Relaxed surfaces of Ti2Ta2C3 (R-3m)

Miller indices refer to the conventional cell with roughly a = 3.1 Å, c = 29.6 Å. A slab's termination, or an adsorbate's site, needn't be the most stable one. Unless it was free, the lattice is the bulk crystal's, which may come from another functional.

A (10-17) slab (15 C, 10 Ta and 10 Ti atoms), relaxed in r2SCAN:
35
Lattice="3.1015 0 0 -1.5507 11.6808 0 0 0 24.5168" pbc="T T F"
C 0 11.64 7.523
Ta 1.551 10.222 7.557
C 1.551 3.065 7.717
Ti 0 1.594 7.752
C 1.551 6.143 7.804
Ti 0 4.538 7.924
Ta 0 7.554 8.018
C 0 1.419 9.839
Ta -0.001 11.602 9.753
Ti 1.55 2.983 9.943
C 0 4.493 9.994
Ti 1.551 5.976 10.138
C 0 7.558 10.125
Ta 1.552 9.069 10.239
Ta -0.001 1.347 12.005
C 1.55 2.839 12.117
Ti 0 4.404 12.177
C 1.551 5.916 12.258
Ti 0 7.429 12.339
C 1.551 8.994 12.4
Ta 0.001 10.485 12.512
Ta 1.55 2.764 14.278
C 0 4.274 14.392
Ti 1.55 5.856 14.379
C 0 7.34 14.523
Ti 1.551 8.85 14.574
C 0 10.413 14.678
Ta 0.001 0.23 14.764
Ta 0 4.278 16.499
Ti 0 7.294 16.593
C 1.55 5.69 16.712
C 1.551 8.768 16.8
Ti 0 10.239 16.765
C 0 0.193 16.994
Ta 1.551 1.611 16.959

A (10-17) slab with CTa2Ti2 beyond the crystal's formula (28 C, 20 Ta and 20 Ti atoms), relaxed in r2SCAN:
68
Lattice="6.203 0 0 -1.5507 11.6808 0 0 0 24.5168" pbc="T T F"
C 4.652 0.002 7.491
C 0 11.678 7.521
Ta 1.556 10.208 7.567
Ta 4.647 10.211 7.563
Ti 0.082 1.502 7.744
Ti 3.02 1.501 7.741
C 1.551 3.082 7.661
C 1.55 6.137 7.838
C 4.654 6.127 7.777
Ti 0.079 4.641 7.937
Ti 3.022 4.639 7.936
Ta -0.01 7.598 8.035
Ta 3.113 7.594 8.034
Ta 3.101 11.612 9.734
C -0.002 1.431 9.825
C 3.103 1.431 9.822
Ta 0 11.593 9.768
Ti 1.55 2.984 9.925
Ti 4.653 2.984 9.978
C -0.004 4.497 9.979
C 3.105 4.496 9.979
Ti 4.653 5.987 10.141
C 0 7.569 10.137
C 3.102 7.569 10.136
Ti 1.551 6.003 10.158
Ta 1.552 9.077 10.262
Ta 4.651 9.076 10.264
Ta 0.002 1.337 11.99
Ta 3.097 1.345 11.982
C 1.55 2.839 12.101
C 4.653 2.842 12.093
Ti 0.002 4.403 12.168
Ti 3.099 4.405 12.169
C 1.551 5.916 12.258
C 4.652 5.916 12.258
Ti 0.003 7.427 12.348
Ti 3.1 7.429 12.348
C 1.551 8.993 12.416
C 4.652 8.99 12.423
Ta 0.004 10.487 12.535
Ta 3.099 10.496 12.527
Ta 1.549 2.756 14.255
Ta 4.653 2.756 14.253
C -0.001 4.264 14.381
C 3.102 4.263 14.379
Ti 1.551 5.829 14.359
Ti 4.652 5.845 14.376
C -0.004 7.336 14.538
C 3.105 7.336 14.537
Ti 4.652 8.848 14.538
Ti 1.552 8.849 14.592
Ta 3.101 0.24 14.748
C -0.001 10.401 14.695
C 3.104 10.401 14.692
Ta 0.001 0.221 14.783
Ta -0.011 4.238 16.483
Ta 3.111 4.235 16.482
Ti 0.08 7.193 16.581
Ti 3.022 7.191 16.58
C 1.552 5.696 16.679
C 4.651 5.706 16.74
Ti 0.082 10.332 16.775
Ti 3.02 10.33 16.773
Ta 1.546 1.624 16.95
C 1.551 8.751 16.856
C 0.001 0.15 17.025
C 3.101 0.155 16.996
Ta 4.658 1.621 16.954

A (10-17) slab with C2Ti4 beyond the crystal's formula (32 C, 20 Ta and 24 Ti atoms), relaxed in r2SCAN:
76
Lattice="3.1015 0 0 0 23.3617 0 0 0 26.7834" pbc="T T F"
C 1.551 23.311 7.535
Ta 0 21.873 7.577
C 1.551 3.062 7.717
C 0 14.709 7.72
Ti 0 1.48 7.766
Ti 1.551 13.358 7.803
C 0 17.813 7.811
Ti 0 4.347 7.95
Ti 1.551 16.263 7.943
Ta 1.551 19.234 8.031
Ta 0 11.578 9.773
C 1.551 13.066 9.834
Ta 1.551 23.266 9.777
C 0 1.401 9.862
Ti 0 14.664 9.95
Ti 1.551 2.955 9.982
C 0 4.51 9.961
C 1.551 16.179 9.997
C 0 7.558 10.057
C 1.551 19.238 10.139
Ti 1.551 6.004 10.197
Ti 0 17.659 10.153
Ta 1.551 8.982 10.271
Ta 0 20.732 10.258
Ta 0 1.345 12.025
Ta 1.551 13.047 11.998
C 1.551 2.84 12.142
C 0 14.533 12.108
Ti 0 4.4 12.202
Ti 1.551 16.097 12.171
C 1.551 5.914 12.259
C 0 17.608 12.256
Ti 0 7.427 12.392
C 1.551 8.993 12.374
Ti 1.551 19.099 12.369
C 0 20.674 12.408
Ta 0 10.508 12.479
Ta 1.551 22.157 12.532
Ta 1.551 2.765 14.305
Ta 0 14.478 14.251
C 0 4.28 14.409
Ti 1.551 5.847 14.391
C 1.551 15.961 14.375
Ti 0 17.536 14.415
C 0 7.359 14.524
C 1.551 19.028 14.527
Ti 1.551 8.874 14.582
C 0 10.434 14.641
Ti 0 20.538 14.612
C 1.551 22.103 14.676
Ta 0 0.227 14.786
Ta 1.551 11.929 14.758
Ta 0 4.292 16.512
Ta 1.551 15.903 16.525
Ti 0 7.27 16.586
C 0 17.398 16.645
Ti 1.551 18.976 16.631
C 1.551 5.716 16.726
C 1.551 8.764 16.822
Ti 0 10.319 16.802
C 0 20.457 16.786
Ti 1.551 21.971 16.834
C 0 0.207 16.95
C 1.551 11.873 16.922
Ta 1.551 1.696 17.01
Ta 0 13.37 17.006
Ti 1.551 8.926 18.834
Ta 0 17.401 18.752
Ti 0 20.373 18.84
Ti 1.551 11.793 19.017
C 1.551 18.822 18.973
Ti 0 23.278 18.98
C 0 10.212 19.066
C 1.551 21.926 19.064
C 0 13.324 19.248
Ta 1.551 14.763 19.206
